Relaxed structures: TeAsI

In TeAsI, a fraction x of the As atoms was replaced by Sb. Every composition used one cell of 12 atoms with 4 of these sites, and the atoms and the lattice relaxed.

TeAsI (P21/m), relaxed in r2SCAN+D4+SOC (our DFT code):
{"group": "P2_1/m", "cell": {"a": 6.97, "b": 4.056, "c": 7.098, "beta": 91.53}, "sites": [["As", "2e", 0.002, 0.25, 0.2269], ["I", "2e", 0.2703, 0.25, 0.599], ["Te", "2e", 0.2321, 0.75, 0.0851]]}

TeAsI (P21/m), relaxed in HSE06+D3(BJ) (our DFT code):
{"group": "P2_1/m", "cell": {"a": 6.585, "b": 3.974, "c": 6.961, "beta": 91.29}, "sites": [["As", "2e", 0.0066, 0.25, 0.2276], ["I", "2e", 0.2759, 0.25, 0.5966], ["Te", "2e", 0.2476, 0.75, 0.0816]]}

TeAsI (P21/m), relaxed in LDA (CP2K):
{"group": "P2_1/m", "cell": {"a": 6.66, "b": 4.009, "c": 7.023, "beta": 91.27}, "sites": [["As", "2e", 0.0064, 0.25, 0.2282], ["I", "2e", 0.2716, 0.25, 0.5944], ["Te", "2e", 0.2464, 0.75, 0.0826]]}

Te4SbAs3I4 (Cm), relaxed in rVV10 (our DFT code):
{"group": "Cm", "cell": {"a": 13.549, "b": 8.375, "c": 9.881, "beta": 131.63}, "sites": [["As", "2a", 0.4734, 0.5, 0.216], ["As", "4b", 0.2683, 0.2458, 0.7784], ["I", "2a", 0.0355, 0.5, 0.5965], ["I", "2a", 0.0408, 0, 0.6049], ["I", "4b", 0.2192, 0.2442, 0.4059], ["Sb", "2a", 0.4972, 0, 0.2442], ["Te", "2a", 0.4533, 0, 0.902], ["Te", "2a", 0.4569, 0.5, 0.921], ["Te", "4b", 0.284, 0.2589, 0.0735]]}

Te4SbAs3I4 (Cm), relaxed in HSE06+D3(BJ) (our DFT code):
{"group": "Cm", "cell": {"a": 13.181, "b": 8.074, "c": 9.574, "beta": 132.12}, "sites": [["As", "2a", 0.4732, 0.5, 0.2161], ["As", "4b", 0.2676, 0.2448, 0.7776], ["I", "2a", 0.0349, 0.5, 0.5951], ["I", "2a", 0.0418, 0, 0.6075], ["I", "4b", 0.2197, 0.2443, 0.4059], ["Sb", "2a", 0.4992, 0, 0.2466], ["Te", "2a", 0.4537, 0, 0.9016], ["Te", "2a", 0.4571, 0.5, 0.9221], ["Te", "4b", 0.2828, 0.259, 0.0719]]}

Te2SbAsI2 (Pm), relaxed in r2SCAN+D3(BJ) (our DFT code):
{"group": "Pm", "cell": {"a": 6.941, "b": 4.155, "c": 7.319, "beta": 91.46}, "sites": [["As", "1b", 0.9957, 0.5, 0.7857], ["I", "1a", 0.2692, 0, 0.5982], ["I", "1b", 0.7167, 0.5, 0.4023], ["Sb", "1a", 0.0058, 0, 0.2407], ["Te", "1a", 0.7626, 0, 0.9036], ["Te", "1b", 0.25, 0.5, 0.0695]]}

Te2SbAsI2 (Pm), relaxed in rVV10 (our DFT code):
{"group": "Pm", "cell": {"a": 6.791, "b": 4.233, "c": 7.485, "beta": 91.52}, "sites": [["As", "1b", 0.9917, 0.5, 0.7834], ["I", "1a", 0.2737, 0, 0.5998], ["I", "1b", 0.712, 0.5, 0.4073], ["Sb", "1a", 0.01, 0, 0.2374], ["Te", "1a", 0.7497, 0, 0.9052], ["Te", "1b", 0.2629, 0.5, 0.0669]]}

Te2SbAsI2 (Pm), relaxed in r2SCAN+D4+SOC (our DFT code):
{"group": "Pm", "cell": {"a": 7.006, "b": 4.164, "c": 7.33, "beta": 91.53}, "sites": [["As", "1b", 0.9956, 0.5, 0.7858], ["I", "1a", 0.2687, 0, 0.5979], ["I", "1b", 0.7176, 0.5, 0.4017], ["Sb", "1a", 0.0057, 0, 0.2412], ["Te", "1a", 0.7649, 0, 0.9031], ["Te", "1b", 0.2474, 0.5, 0.0702]]}

Te2SbAsI2 (Pm), relaxed in HSE06+D3(BJ) (our DFT code):
{"group": "Pm", "cell": {"a": 6.619, "b": 4.078, "c": 7.189, "beta": 91.31}, "sites": [["As", "1b", 0.9917, 0.5, 0.7835], ["I", "1a", 0.274, 0, 0.5995], ["I", "1b", 0.7109, 0.5, 0.4064], ["Sb", "1a", 0.01, 0, 0.2397], ["Te", "1a", 0.7493, 0, 0.9053], ["Te", "1b", 0.2641, 0.5, 0.0656]]}

Te2SbAsI2 (Pm), relaxed in LDA (CP2K):
{"group": "Pm", "cell": {"a": 6.653, "b": 4.119, "c": 7.258, "beta": 91.23}, "sites": [["As", "1b", 0.9931, 0.5, 0.7766], ["I", "1a", 0.2705, 0, 0.604], ["I", "1b", 0.7143, 0.5, 0.4164], ["Sb", "1a", 0.0089, 0, 0.234], ["Te", "1a", 0.7498, 0, 0.9035], ["Te", "1b", 0.2633, 0.5, 0.0654]]}

Te4Sb3AsI4 (Cm), relaxed in HSE06+D3(BJ) (our DFT code):
{"group": "Cm", "cell": {"a": 13.3, "b": 8.292, "c": 9.765, "beta": 131.82}, "sites": [["As", "2a", 0.0292, 0.5, 0.7905], ["I", "2a", 0.4677, 0, 0.3989], ["I", "2a", 0.4732, 0.5, 0.41], ["I", "4b", 0.2834, 0.2458, 0.5964], ["Sb", "2a", 0.0088, 0, 0.7651], ["Sb", "4b", 0.237, 0.2471, 0.2347], ["Te", "2a", 0.0268, 0.5, 0.0626], ["Te", "2a", 0.0305, 0, 0.082], ["Te", "4b", 0.2114, 0.2621, 0.9143]]}

TeSbI (P21/m), relaxed in r2SCAN+D3(BJ) (our DFT code):
{"group": "P2_1/m", "cell": {"a": 7.003, "b": 4.271, "c": 7.476, "beta": 90.97}, "sites": [["I", "2e", 0.2777, 0.25, 0.5948], ["Sb", "2e", 0.0074, 0.25, 0.23], ["Te", "2e", 0.2523, 0.75, 0.0805]]}

TeSbI (P21/m), relaxed in rVV10 (our DFT code):
{"group": "P2_1/m", "cell": {"a": 6.837, "b": 4.347, "c": 7.644, "beta": 91.03}, "sites": [["I", "2e", 0.2829, 0.25, 0.5932], ["Sb", "2e", 0.0125, 0.25, 0.2292], ["Te", "2e", 0.2664, 0.75, 0.0784]]}

TeSbI (P21/m), relaxed in r2SCAN+D4+SOC (our DFT code):
{"group": "P2_1/m", "cell": {"a": 7.068, "b": 4.279, "c": 7.485, "beta": 91.02}, "sites": [["I", "2e", 0.2769, 0.25, 0.5949], ["Sb", "2e", 0.0073, 0.25, 0.2301], ["Te", "2e", 0.25, 0.75, 0.0811]]}

TeSbI (P21/m), relaxed in HSE06+D3(BJ) (our DFT code):
{"group": "P2_1/m", "cell": {"a": 6.683, "b": 4.191, "c": 7.34, "beta": 90.85}, "sites": [["I", "2e", 0.2844, 0.25, 0.5943], ["Sb", "2e", 0.0114, 0.25, 0.23], ["Te", "2e", 0.2666, 0.75, 0.0781]]}

TeSbI (P21/m), relaxed in LDA (CP2K):
{"group": "P2_1/m", "cell": {"a": 6.681, "b": 4.237, "c": 7.427, "beta": 90.84}, "sites": [["I", "2e", 0.2836, 0.25, 0.5926], ["Sb", "2e", 0.0113, 0.25, 0.2304], ["Te", "2e", 0.2672, 0.75, 0.0787]]}
